Relaxed surfaces of In2Se3 (P61)

Miller indices refer to the conventional cell with roughly a = 7.1 Å, c = 19.3 Å. A slab's termination, or an adsorbate's site, needn't be the most stable one. Unless it was free, the lattice is the bulk crystal's, which may come from another functional.

A (10-10) slab (24 In and 36 Se atoms), relaxed in r2SCAN+rVV10 with the first 20 atoms held:
60
Lattice="7.1912 0 0 0 19.3434 0 0 0 25.1341" pbc="T T F"
Se 2.083 15.715 11.138
In 2.447 12.888 11.329
Se 4.994 6.497 11.358
In 4.645 16.112 11.386
In 4.9 9.129 11.5
Se 5.026 13.239 11.542
Se 2.645 3.273 11.616
In 2.475 5.905 11.606
Se 4.299 18.939 11.605
Se 2.502 10.015 11.736
Se 1.094 0.343 13.398
Se 6.488 9.267 13.529
Se 0.95 12.945 13.518
In 1.12 15.577 13.528
Se 5.761 3.567 13.592
In 5.887 18.801 13.634
In 6.141 6.44 13.748
In 1.149 3.216 13.805
Se 5.793 16.169 13.776
Se 1.512 6.043 13.996
Se 2.222 16.532 6.635
Se 4.793 0.67 7.145
Se 2.601 9.002 7.125
Se 4.705 13.001 7.138
Se 5.217 5.654 7.165
Se 1.965 3.718 7.36
In 4.21 15.361 7.676
In 2.615 18.749 7.712
In 2.905 6.561 7.796
In 4.499 3.329 7.888
Se 1.389 12.49 8.987
Se 5.95 16.57 9.142
Se 5.959 9.724 9.206
In 1.449 9.66 9.312
In 5.984 12.37 9.281
In 5.814 0.07 9.549
In 1.027 2.967 9.6
Se 1.267 0.228 9.692
Se 1.064 6.668 9.68
Se 5.721 2.806 10.154
Se 5.066 12.478 14.98
Se 2.328 9.899 15.442
In 2.568 12.639 15.535
Se 2.531 16.34 15.454
In 4.973 9.741 15.585
In 2.147 19.331 15.822
Se 4.827 0.053 15.928
In 4.802 2.699 15.853
Se 4.837 6.898 15.992
Se 2.206 2.819 16.147
In 6.287 13.001 17.246
In 0.69 16.233 17.338
In 0.98 9.077 17.422
In 6.576 5.689 17.458
Se 1.63 13.39 17.774
Se 6.081 3.329 17.996
Se 5.994 10.341 17.99
Se 5.569 15.325 17.969
Se 0.994 18.674 18.009
Se 1.373 6.86 18.499
